Relaxed structures from a DFT study of interstitial H near the interface of amorphous Al2O3 on amorphous InGaZn4O7

They can include metastable forms and reference structures, such as a clean host or a free molecule. Learned potentials proposed many of the starting structures, and made any amorphous part.

A periodic cell (Al52Ga11HIn11O155Zn44, charge -1), relaxed in HSE06:
274
Lattice="11 0 0 0 11 0 0 0 25.5228" pbc="T T T"
Al 3.636 1.346 0.035
Zn 3.58 4.377 0.067
Zn 0.566 1.356 0.171
O 5.529 3.9 0.162
O 8.564 7.758 0.161
Al 10.682 4.601 0.312
Zn 2.225 6.977 0.374
Zn 10.515 7.907 0.445
Zn 5.09 8.606 0.363
Ga 6.642 0.485 0.473
O 6.998 9.713 0.553
In 7.572 5.82 0.664
O 3.204 8.844 0.756
Zn 8.596 2.288 1.375
O 3.001 5.618 1.423
O 5.994 7.188 1.425
O 4.023 1.854 1.676
O 10.401 1.533 1.764
O 7.791 4.002 2.003
O 6.9 1.337 2.055
O 10.85 4.511 2.083
O 0.89 7.588 2.092
In 7.736 8.454 2.114
In 5.768 3.195 2.303
Zn 4.47 6.475 2.422
O 8.618 6.588 2.534
Zn 1.381 5.657 2.589
Zn 2.395 8.892 2.602
Zn 10.719 10.899 2.75
O 9.56 9.336 2.929
Ga 3.067 1.021 3.049
O 1.711 10.683 3.019
Zn 0.261 2.808 3.094
O 4.819 4.81 3.367
Zn 10.53 7.691 3.549
O 2.091 2.514 3.581
In 8.89 4.839 3.639
O 3.813 7.924 3.626
O 6.978 9.613 3.637
O 4.445 0.119 3.864
Zn 6.415 0.68 3.888
O 6.128 2.588 4.31
O 1.942 5.47 4.479
Zn 5.264 9.04 4.452
O 10.167 3.424 4.644
Ga 8.685 9.993 4.588
O 10.305 0.163 4.737
In 3.332 3.824 4.77
Zn 5.718 5.763 4.855
O 0.954 8.402 4.879
O 9.987 6.335 4.989
Zn 1.086 10.357 5.043
Zn 2.632 7.308 5.094
O 7.586 5.133 5.298
O 7.752 0.348 5.447
H 3.678 2.245 5.586
O 6.316 7.443 5.561
In 0.321 4.845 5.733
Zn 4.232 0.614 5.765
O 8.955 8.623 5.784
Ga 8.09 6.913 5.925
Zn 9.416 1.506 5.955
O 4.669 4.709 6.109
O 2.352 0.135 6.248
In 6.515 3.296 6.201
O 5.012 9.815 6.218
In 10.77 7.953 6.599
O 1.678 3.593 6.71
O 3.256 7.704 6.871
Zn 6.627 10.77 6.929
Zn 1.524 1.647 7.016
O 8.276 2.548 7.143
O 5.554 1.464 7.152
Zn 5.311 8.161 7.24
O 0.537 6.157 7.439
Zn 2.778 9.576 7.45
O 10.71 1.416 7.616
O 8.703 6.914 7.743
O 0.78 9.287 7.726
Zn 4.688 5.14 7.986
O 6.265 4.054 8.224
Zn 2.29 6.819 8.268
Ga 1.949 3.834 8.54
O 6.731 9.602 8.466
Zn 4.256 1.185 8.581
Zn 9.714 2.852 8.554
O 5.603 6.776 8.558
Zn 6.962 2.312 8.744
Zn 0.058 10.793 8.653
Zn 7.311 5.636 8.846
O 2.577 2.126 8.896
O 3.837 10.306 8.948
Zn 10.254 5.723 8.969
O 3.103 5.115 9.122
In 8.318 8.507 9.148
O 8.799 4.487 9.371
O 0.391 3.986 9.465
O 9.493 10.118 9.713
O 2.438 7.678 9.942
O 5.677 1.394 9.978
O 8.537 2.041 10.071
Zn 5.694 10.249 10.109
O 10.48 7.099 10.311
O 1.174 10.968 10.281
O 7.541 7.098 10.447
Zn 5.524 7.294 10.41
In 2.846 9.611 10.699
Ga 8.559 0.376 10.823
In 2.15 1.695 10.976
Ga 8.416 3.681 11.095
Ga 1.114 7.25 11.103
Zn 3.471 5.115 11.211
O 4.766 8.857 11.273
Ga 5.404 2.477 11.411
O 6.607 3.891 11.394
Zn 0.397 4.397 11.413
Zn 10.779 9.96 11.394
O 7.174 10.392 11.387
O 3.703 3.189 11.533
Zn 8.998 6.949 11.739
O 3.462 0.315 11.848
O 9.589 4.921 11.874
O 4.942 6.144 11.958
O 1.71 5.753 12.094
O 1.194 8.813 12.061
O 9.787 0.415 12.174
O 0.734 2.647 12.176
O 9.405 8.642 12.678
Zn 6.471 5.307 12.788
O 8.468 2.628 12.907
Zn 4.727 7.85 12.988
Zn 7.747 9.582 13.031
Ga 10.189 1.957 13.118
O 5.618 1.639 13.161
Al 4.103 0.541 13.44
O 7.995 6.236 13.64
Zn 0.027 8.584 13.706
Zn 9.659 5.282 13.816
O 3.008 7.536 13.902
Al 2.011 6.069 14.042
Ga 7.116 2.425 14.121
Zn 4.304 3.255 14.073
O 6.335 8.329 14.12
Zn 1.559 2.7 14.155
O 3.177 1.664 14.32
O 2.731 4.432 14.259
O 0.234 6.678 14.261
O 0.176 1.26 14.447
O 10.563 3.758 14.415
O 6.186 4.069 14.352
O 4.223 9.994 14.36
O 7.215 10.636 14.624
O 1.242 9.64 14.859
Al 7.56 7.32 14.987
Al 2.856 8.926 14.959
Al 5.79 9.764 15.261
Al 0.369 0.011 15.575
O 7.797 1.889 15.78
O 9.02 7.835 15.868
Al 8.127 0.182 15.991
O 4.348 5.689 16.024
O 1.837 6.011 16.017
O 9.716 10.427 15.974
Al 10.771 3.788 16.128
Al 5.894 4.775 16.061
Al 0.206 6.709 16.076
O 4.591 3.246 16.171
Al 2.972 4.429 16.159
O 6.808 6.376 16.245
O 1.498 3.262 16.283
O 5.33 0.166 16.569
O 10.11 5.432 16.611
O 3.177 8.416 16.603
O 6.349 8.902 16.71
O 7.398 4.161 16.982
Al 9.729 8.967 16.974
O 0.905 0.546 17.079
Al 4.839 1.784 17.117
O 0.329 8.194 17.079
O 9.851 2.886 17.255
Al 3.494 6.49 17.405
Al 1.62 2.004 17.546
Al 7.965 2.543 17.526
Al 8.543 5.377 17.544
O 7.736 0.005 17.733
Al 6.409 7.458 17.797
Al 1.919 8.653 17.842
O 3.073 4.724 17.945
O 3.287 1.534 17.952
Al 6.08 10.248 17.985
O 6.17 2.34 18.208
O 5.007 6.57 18.442
O 7.769 6.601 18.574
O 2.408 7.192 18.629
O 9.486 9.435 18.671
O 2.22 10.036 18.845
O 1.092 2.943 18.939
O 8.787 1.9 19.087
Al 10.193 3.079 19.106
O 9.16 4.579 19.1
O 5.983 8.822 19.082
Al 8.937 0.14 19.237
O 5.091 0.135 19.335
Al 3.332 0.34 19.258
Al 2.51 4.187 19.498
Al 5.739 3.097 19.719
O 6.444 4.692 20.049
O 3.945 3.105 20.108
O 1.134 5.295 20.073
Al 8.175 5.633 20.149
Al 5.184 5.93 20.076
O 0.732 8.417 20.148
Al 10.008 8.509 20.061
O 10.674 0.257 20.257
Al 2.028 6.957 20.336
Al 1.177 10.15 20.424
O 9.337 7.001 20.456
O 7.755 10.802 20.549
O 3.567 5.573 20.637
Al 5.041 8.636 20.565
O 2.441 0.422 20.789
Al 6.11 0.342 20.881
O 10.525 3.03 20.943
O 3.314 8.326 20.972
O 5.911 2.072 21.144
O 5.855 7.152 21.183
Al 0.567 4.361 21.423
O 9.52 9.19 21.635
Al 10.747 1.428 21.665
O 5.29 9.976 21.654
Al 4.266 2.633 21.846
O 2.185 3.764 22.037
O 8.364 5.561 22.01
O 1.838 6.64 22.135
Al 9.03 7.304 22.179
Al 8.41 10.484 22.217
O 0.938 10.087 22.358
O 9.231 1.127 22.506
Al 3.283 5.332 22.51
Al 2.346 0.326 22.581
Al 2.982 8.062 22.743
O 3.959 1.147 22.755
O 4.715 4.081 22.814
O 1.068 1.625 22.927
O 10.777 4.832 22.945
O 6.832 0.322 22.951
O 7.633 7.942 22.993
Al 5.978 7.216 23.074
O 4.216 6.821 23.151
Al 8.948 4.598 23.326
O 10.44 7.499 23.254
O 7.551 3.391 23.375
Al 10.617 9.309 23.372
Al 5.061 10.55 23.375
Al 7.885 1.669 23.509
O 3.252 9.844 23.467
Al 0.822 6.363 23.645
Al 1.659 3.276 23.77
O 8.963 9.945 23.882
Al 6.042 4.226 24.003
O 2.28 5.089 24.081
O 5.749 8.858 24.075
O 6.543 5.886 24.199
O 1.944 7.868 24.21
Al 7.705 8.881 24.546
O 3.023 2.735 24.759
O 5.048 0.4 25.049
Al 2.122 9.572 24.993
O 0.396 3.181 25.076
O 9.076 4.758 25.093
O 0.301 9.532 25.077
O 8.001 1.464 25.22
O 0.342 6.167 25.401
O 2.181 0.326 25.475

A periodic cell (Al52Ga11HIn11O155Zn44, charge -1), relaxed in HSE06:
274
Lattice="11 0 0 0 11 0 0 0 25.5228" pbc="T T T"
Al 3.637 1.337 0.033
O 5.527 3.882 0.145
Zn 3.581 4.362 0.06
Zn 0.567 1.339 0.176
O 8.581 7.752 0.16
Al 10.67 4.582 0.295
Ga 6.654 0.465 0.446
Zn 2.254 6.965 0.373
Zn 10.531 7.894 0.447
Zn 5.092 8.585 0.366
O 7.009 9.695 0.555
In 7.566 5.808 0.652
O 3.209 8.826 0.775
Zn 8.613 2.25 1.375
O 3.013 5.598 1.427
O 5.994 7.175 1.421
O 4.017 1.853 1.673
O 10.417 1.499 1.782
O 6.903 1.307 2.03
O 7.795 3.963 1.973
O 10.824 4.474 2.064
O 0.894 7.583 2.079
In 7.761 8.439 2.117
In 5.777 3.164 2.281
Zn 4.502 6.42 2.437
Zn 1.346 5.645 2.539
O 8.573 6.548 2.504
Zn 2.438 8.822 2.666
Zn 10.771 10.871 2.773
O 9.594 9.307 2.962
O 1.756 10.64 3.026
Ga 3.079 1.007 3.05
Zn 0.267 2.796 3.111
O 4.852 4.748 3.381
O 2.086 2.469 3.628
In 8.878 4.818 3.6
Zn 10.624 7.709 3.595
O 3.869 7.86 3.666
O 7.024 9.6 3.656
Zn 6.457 0.618 3.85
O 4.473 0.149 3.873
O 6.224 2.538 4.274
O 1.828 5.438 4.412
Zn 5.322 8.975 4.478
O 10.145 3.423 4.642
Ga 8.744 9.978 4.616
O 10.388 0.124 4.766
In 3.285 3.868 4.769
Zn 5.718 5.738 4.912
O 1.067 8.355 4.889
O 9.929 6.352 4.982
Zn 1.191 10.319 5.053
Zn 2.84 7.086 5.212
O 7.57 5.08 5.285
O 7.819 0.355 5.456
H 3.897 2.437 5.649
O 6.4 7.432 5.576
In 0.281 4.855 5.731
Zn 4.317 0.637 5.76
Ga 8.164 6.905 5.913
O 9.014 8.652 5.862
Zn 9.515 1.441 6.003
O 4.138 5.362 5.976
In 6.75 3.166 6.104
O 2.438 0.201 6.227
O 5.084 9.817 6.203
In 10.865 7.997 6.592
O 1.637 3.595 6.708
Zn 6.688 10.748 6.934
Zn 1.549 1.652 7.022
O 3.277 7.825 6.955
O 5.615 1.443 7.137
O 8.37 2.505 7.197
Zn 5.349 8.176 7.26
O 0.541 6.179 7.43
Zn 2.82 9.653 7.468
O 10.756 1.412 7.649
O 0.823 9.366 7.711
Zn 4.631 5.21 7.833
O 8.694 6.873 7.754
O 6.202 4.082 7.937
Zn 2.312 6.847 8.279
Ga 1.931 3.861 8.527
O 6.746 9.575 8.47
Zn 4.285 1.239 8.567
Zn 9.769 2.852 8.608
O 5.604 6.753 8.566
Zn 6.958 2.408 8.733
Zn 0.063 10.802 8.694
Zn 7.269 5.637 8.757
O 2.588 2.16 8.896
Zn 10.197 5.745 8.946
O 3.866 10.368 8.98
O 3.104 5.126 9.102
In 8.35 8.494 9.147
O 0.357 4.011 9.444
O 8.72 4.499 9.354
O 9.486 10.133 9.729
O 5.697 1.471 9.952
O 2.422 7.7 9.957
O 8.542 2.068 10.077
Zn 5.692 10.257 10.091
O 10.456 7.122 10.29
O 1.181 10.984 10.311
Zn 5.537 7.297 10.415
O 7.535 7.131 10.462
In 2.849 9.625 10.71
Ga 8.542 0.4 10.822
In 2.167 1.713 10.978
Ga 8.399 3.707 11.095
Ga 1.085 7.269 11.098
Zn 3.465 5.137 11.183
O 4.764 8.861 11.269
Ga 5.398 2.495 11.418
O 6.587 3.921 11.368
Zn 0.393 4.409 11.405
Zn 10.77 9.992 11.424
O 7.14 10.447 11.393
O 3.698 3.211 11.544
Zn 8.981 6.968 11.745
O 3.482 0.333 11.846
O 9.586 4.939 11.857
O 4.928 6.153 11.958
O 1.695 5.767 12.08
O 1.174 8.825 12.069
O 9.763 0.442 12.181
O 0.729 2.66 12.164
O 9.388 8.662 12.684
Zn 6.459 5.323 12.784
O 8.454 2.661 12.904
Zn 4.716 7.858 12.984
Zn 7.725 9.599 13.017
Ga 10.179 1.986 13.12
O 5.617 1.655 13.161
Al 4.108 0.549 13.443
O 7.99 6.242 13.634
Zn 0.009 8.59 13.713
Zn 9.652 5.287 13.805
O 2.996 7.544 13.897
Al 2.001 6.076 14.032
Ga 7.11 2.44 14.124
Zn 1.558 2.7 14.147
Zn 4.296 3.27 14.063
O 6.326 8.332 14.117
O 3.177 1.671 14.319
O 6.177 4.083 14.346
O 2.718 4.438 14.251
O 0.221 6.68 14.253
O 0.175 1.264 14.432
O 10.546 3.755 14.405
O 4.215 9.999 14.358
O 7.202 10.64 14.622
O 1.233 9.643 14.86
Al 7.555 7.327 14.982
Al 2.847 8.931 14.958
Al 5.782 9.764 15.261
Al 0.361 0.019 15.568
O 7.792 1.892 15.775
O 9.02 7.837 15.86
Al 8.118 0.184 15.986
O 4.34 5.694 16.017
O 1.825 6.013 16.009
O 9.709 10.431 15.967
Al 10.762 3.788 16.12
Al 5.886 4.78 16.058
Al 0.195 6.711 16.07
O 4.586 3.251 16.165
Al 2.961 4.436 16.151
O 6.806 6.379 16.241
O 1.49 3.265 16.273
O 5.322 0.166 16.567
O 10.1 5.431 16.6
O 3.171 8.416 16.6
O 6.346 8.903 16.707
O 7.39 4.162 16.975
Al 9.725 8.971 16.968
O 0.896 0.553 17.073
Al 4.834 1.788 17.11
O 0.323 8.193 17.075
O 9.845 2.886 17.247
Al 3.492 6.492 17.403
Al 1.616 2.008 17.539
Al 7.959 2.545 17.523
Al 8.535 5.378 17.536
O 7.731 0.006 17.728
Al 6.405 7.46 17.795
Al 1.913 8.65 17.839
O 3.282 1.534 17.945
O 3.066 4.726 17.938
Al 6.074 10.249 17.984
O 6.165 2.339 18.202
O 5.006 6.566 18.437
O 7.765 6.601 18.57
O 2.407 7.192 18.627
O 9.48 9.434 18.665
O 2.216 10.037 18.837
O 1.088 2.945 18.932
O 8.784 1.899 19.082
Al 10.189 3.078 19.099
O 9.155 4.577 19.091
O 5.976 8.821 19.078
Al 8.933 0.139 19.232
O 5.086 0.134 19.334
Al 3.328 0.34 19.252
Al 2.508 4.187 19.492
Al 5.735 3.093 19.715
O 6.441 4.689 20.043
O 3.941 3.102 20.101
O 1.132 5.293 20.07
Al 8.173 5.631 20.142
Al 5.182 5.926 20.072
O 0.73 8.413 20.138
Al 10.005 8.505 20.053
O 10.672 0.252 20.251
Al 2.025 6.955 20.335
O 9.338 6.995 20.45
Al 1.175 10.146 20.418
O 7.752 10.797 20.544
O 3.564 5.57 20.632
Al 5.036 8.632 20.562
O 2.439 0.417 20.784
Al 6.107 0.338 20.881
O 10.523 3.027 20.937
O 3.309 8.323 20.971
O 5.906 2.068 21.14
O 5.853 7.149 21.179
Al 0.567 4.356 21.418
O 9.519 9.181 21.629
Al 10.747 1.423 21.656
O 5.288 9.969 21.652
Al 4.258 2.625 21.839
O 2.183 3.755 22.031
O 8.363 5.556 22
O 1.837 6.636 22.135
Al 9.034 7.299 22.174
Al 8.41 10.475 22.212
O 0.94 10.074 22.35
O 9.231 1.119 22.495
Al 3.283 5.326 22.505
Al 2.345 0.314 22.576
O 3.957 1.138 22.749
Al 2.979 8.057 22.744
O 4.712 4.074 22.805
O 6.832 0.316 22.945
O 1.068 1.613 22.918
O 10.777 4.824 22.94
O 7.636 7.931 22.993
O 4.214 6.816 23.146
Al 5.977 7.211 23.071
Al 8.946 4.59 23.312
O 10.444 7.492 23.252
O 7.549 3.382 23.361
Al 10.622 9.302 23.372
Al 5.058 10.539 23.373
Al 7.888 1.663 23.498
O 3.251 9.835 23.472
Al 0.824 6.353 23.648
Al 1.656 3.262 23.763
O 8.966 9.938 23.876
Al 6.04 4.216 23.99
O 2.281 5.077 24.076
O 5.75 8.851 24.075
O 6.539 5.877 24.191
O 1.948 7.856 24.217
Al 7.714 8.868 24.546
O 3.019 2.721 24.753
O 5.049 0.391 25.043
Al 2.128 9.559 25.011
O 0.387 3.16 25.065
O 9.071 4.756 25.074
O 0.306 9.526 25.074
O 8.016 1.449 25.206
O 0.35 6.147 25.405
O 2.186 0.314 25.486

A periodic cell (Al52Ga11HIn11O155Zn44, net moment 1 μB), relaxed in HSE06:
274
Lattice="11 0 0 0 11 0 0 0 25.5228" pbc="T T T"
Al 3.6 1.348 0.001
Zn 3.531 4.388 0.026
O 5.483 3.886 0.117
Zn 0.536 1.34 0.154
O 8.556 7.755 0.15
Al 10.668 4.588 0.316
Ga 6.64 0.482 0.437
Zn 2.24 6.968 0.35
Zn 10.515 7.907 0.412
Zn 5.083 8.591 0.361
In 7.562 5.821 0.641
O 6.999 9.716 0.557
O 3.196 8.841 0.753
Zn 8.6 2.284 1.389
O 2.978 5.61 1.429
O 5.987 7.176 1.435
O 3.934 1.892 1.653
O 10.415 1.532 1.797
O 6.834 1.343 2.042
O 7.735 3.98 2.01
O 10.83 4.482 2.099
O 0.865 7.621 2.092
In 7.764 8.437 2.085
In 5.701 3.202 2.17
Zn 4.454 6.463 2.42
O 8.635 6.567 2.526
Zn 1.325 5.703 2.558
Zn 2.387 8.893 2.583
Zn 10.747 10.893 2.777
O 9.549 9.351 2.951
Ga 3.024 1.079 3.053
Zn 0.258 2.802 3.142
O 1.754 10.697 3.063
O 4.775 4.762 3.352
Zn 10.501 7.68 3.549
In 8.885 4.807 3.619
O 3.81 7.923 3.634
O 6.966 9.532 3.63
Zn 6.478 0.48 3.762
O 2.101 2.525 3.782
O 4.484 0.55 4.001
O 6.061 2.603 4.329
H 5.255 2.066 4.457
O 1.827 5.567 4.482
Zn 5.415 8.725 4.497
Ga 8.724 9.985 4.614
O 10.135 3.374 4.693
O 10.322 0.16 4.764
In 3.191 3.99 4.78
Zn 5.75 5.587 4.841
O 0.889 8.41 4.897
O 9.892 6.332 5.019
Zn 2.582 7.385 5.104
Zn 1.065 10.347 5.123
O 7.748 0.394 5.345
O 7.587 4.973 5.322
O 6.32 7.262 5.569
In 0.261 4.835 5.785
O 8.885 8.635 5.84
Zn 4.221 0.332 5.876
Zn 9.452 1.561 5.927
Ga 8.114 6.836 5.928
O 4.655 4.51 6.117
O 5.206 9.704 6.141
O 2.367 0.153 6.281
In 6.551 3.242 6.315
In 10.715 7.952 6.629
O 1.798 3.603 6.652
O 3.237 7.762 6.879
Zn 6.702 10.818 6.911
O 5.409 1.45 7.014
Zn 1.539 1.658 7.066
O 8.223 2.388 7.238
Zn 5.296 8.172 7.3
O 0.537 6.167 7.445
O 10.721 1.47 7.607
Zn 2.643 9.557 7.584
O 0.684 9.39 7.66
O 8.705 6.891 7.754
Zn 4.701 5.115 7.99
O 6.274 4.049 8.28
Zn 2.308 6.791 8.256
Ga 1.98 3.846 8.528
O 6.762 9.664 8.47
Zn 4.271 1.195 8.588
Zn 9.741 2.857 8.596
O 5.591 6.764 8.556
Zn 0.003 10.854 8.687
O 2.583 2.134 8.888
Zn 7.034 2.366 8.895
Zn 7.325 5.651 8.891
O 3.844 10.307 8.929
Zn 10.252 5.723 8.987
O 3.12 5.132 9.119
In 8.336 8.527 9.142
O 0.417 3.999 9.446
O 8.803 4.469 9.385
O 9.489 10.14 9.754
O 2.388 7.745 9.883
O 5.688 1.41 9.966
O 8.6 2.05 10.141
Zn 5.719 10.253 10.125
O 10.465 7.127 10.298
O 1.18 10.986 10.276
O 7.541 7.115 10.435
Zn 5.527 7.289 10.419
In 2.858 9.63 10.72
Ga 8.57 0.382 10.89
In 2.15 1.711 10.985
Ga 1.106 7.276 11.082
Ga 8.439 3.691 11.152
Zn 3.474 5.119 11.243
O 4.77 8.859 11.263
Ga 5.403 2.482 11.423
O 6.616 3.893 11.39
Zn 0.417 4.411 11.413
Zn 10.797 9.986 11.423
O 7.163 10.424 11.43
O 3.704 3.195 11.507
Zn 8.994 6.969 11.746
O 3.486 0.336 11.836
O 9.612 4.949 11.877
O 4.949 6.152 11.962
O 1.718 5.782 12.073
O 1.209 8.825 12.062
O 9.805 0.424 12.23
O 0.736 2.664 12.179
O 9.412 8.656 12.678
Zn 6.471 5.309 12.8
O 8.469 2.645 12.922
Zn 4.735 7.86 12.997
Zn 7.753 9.582 13.058
O 5.627 1.647 13.159
Ga 10.198 1.989 13.156
Al 4.117 0.547 13.438
O 7.997 6.246 13.635
Zn 0.029 8.593 13.713
Zn 9.671 5.307 13.825
O 3.012 7.548 13.9
Al 2.016 6.083 14.048
Ga 7.116 2.432 14.136
Zn 4.312 3.263 14.101
O 6.338 8.335 14.122
Zn 1.573 2.707 14.164
O 3.189 1.672 14.311
O 2.731 4.442 14.251
O 0.236 6.684 14.258
O 10.546 3.756 14.41
O 6.185 4.076 14.358
O 4.226 9.998 14.352
O 0.199 1.277 14.465
O 7.21 10.644 14.633
O 1.243 9.649 14.86
Al 7.56 7.324 14.991
Al 2.857 8.936 14.96
Al 5.787 9.771 15.268
Al 0.369 0.017 15.585
O 7.795 1.893 15.786
O 9.023 7.84 15.863
Al 8.126 0.187 15.999
O 4.346 5.696 16.022
O 1.835 6.019 16.013
O 9.715 10.433 15.975
Al 10.763 3.787 16.125
Al 5.892 4.782 16.071
Al 0.202 6.714 16.078
O 4.588 3.252 16.178
Al 2.966 4.44 16.163
O 6.813 6.378 16.248
O 1.494 3.27 16.28
O 5.322 0.169 16.568
O 10.103 5.433 16.601
O 3.179 8.424 16.602
O 6.345 8.902 16.711
O 7.39 4.163 16.987
Al 9.726 8.972 16.975
O 0.899 0.55 17.092
Al 4.834 1.786 17.122
O 0.326 8.199 17.076
O 9.846 2.887 17.254
Al 3.495 6.499 17.407
Al 1.612 2.013 17.548
Al 7.957 2.548 17.533
Al 8.536 5.383 17.541
O 7.728 0.006 17.737
Al 6.407 7.463 17.803
Al 1.917 8.659 17.836
O 3.279 1.54 17.95
O 3.067 4.733 17.945
Al 6.072 10.248 17.983
O 6.163 2.34 18.214
O 5.005 6.573 18.442
O 7.766 6.605 18.577
O 2.404 7.2 18.626
O 9.476 9.435 18.673
O 2.212 10.037 18.845
O 1.085 2.951 18.94
O 8.781 1.902 19.089
Al 10.185 3.083 19.102
O 9.154 4.582 19.096
O 5.979 8.826 19.085
Al 8.929 0.141 19.237
O 5.077 0.134 19.327
Al 3.319 0.344 19.252
Al 2.501 4.194 19.496
Al 5.73 3.099 19.723
O 3.935 3.107 20.106
O 6.436 4.694 20.054
O 1.121 5.304 20.065
Al 8.168 5.632 20.147
Al 5.175 5.931 20.075
O 0.722 8.417 20.148
Al 9.997 8.508 20.062
O 10.663 0.256 20.259
Al 2.013 6.964 20.329
Al 1.169 10.151 20.418
O 9.33 6.999 20.463
O 3.554 5.577 20.632
Al 5.03 8.639 20.563
O 7.745 10.807 20.554
O 2.432 0.427 20.786
Al 6.095 0.341 20.859
O 10.508 3.037 20.941
O 3.304 8.331 20.971
O 5.895 2.065 21.147
O 5.84 7.154 21.185
Al 0.55 4.369 21.41
O 9.513 9.19 21.641
Al 10.73 1.433 21.655
O 5.286 9.981 21.654
Al 4.248 2.626 21.839
O 2.164 3.769 22.028
O 8.356 5.557 22.014
O 1.822 6.643 22.131
Al 9.018 7.3 22.181
Al 8.397 10.486 22.219
O 0.936 10.078 22.355
O 9.221 1.129 22.508
Al 3.266 5.335 22.495
Al 2.332 0.323 22.574
Al 2.967 8.063 22.737
O 3.943 1.146 22.764
O 4.696 4.083 22.797
O 1.048 1.621 22.919
O 10.772 4.823 22.948
O 6.824 0.319 22.982
O 7.619 7.94 22.991
Al 5.962 7.218 23.068
O 4.199 6.822 23.154
Al 8.944 4.589 23.322
O 10.424 7.495 23.266
O 7.54 3.389 23.374
Al 10.604 9.31 23.358
Al 5.049 10.555 23.37
Al 7.881 1.669 23.513
O 3.245 9.841 23.468
Al 0.807 6.358 23.643
Al 1.622 3.271 23.748
O 8.953 9.947 23.884
Al 6.027 4.227 23.969
O 2.261 5.093 24.074
O 5.741 8.86 24.081
O 6.525 5.884 24.197
O 1.928 7.866 24.209
Al 7.691 8.884 24.535
O 2.99 2.736 24.732
Al 2.109 9.569 24.983
O 5.027 0.404 25.057
O 0.372 3.17 25.075
O 9.063 4.748 25.096
O 0.288 9.537 25.068
O 8.006 1.476 25.233
O 0.337 6.154 25.414
O 2.159 0.319 25.474
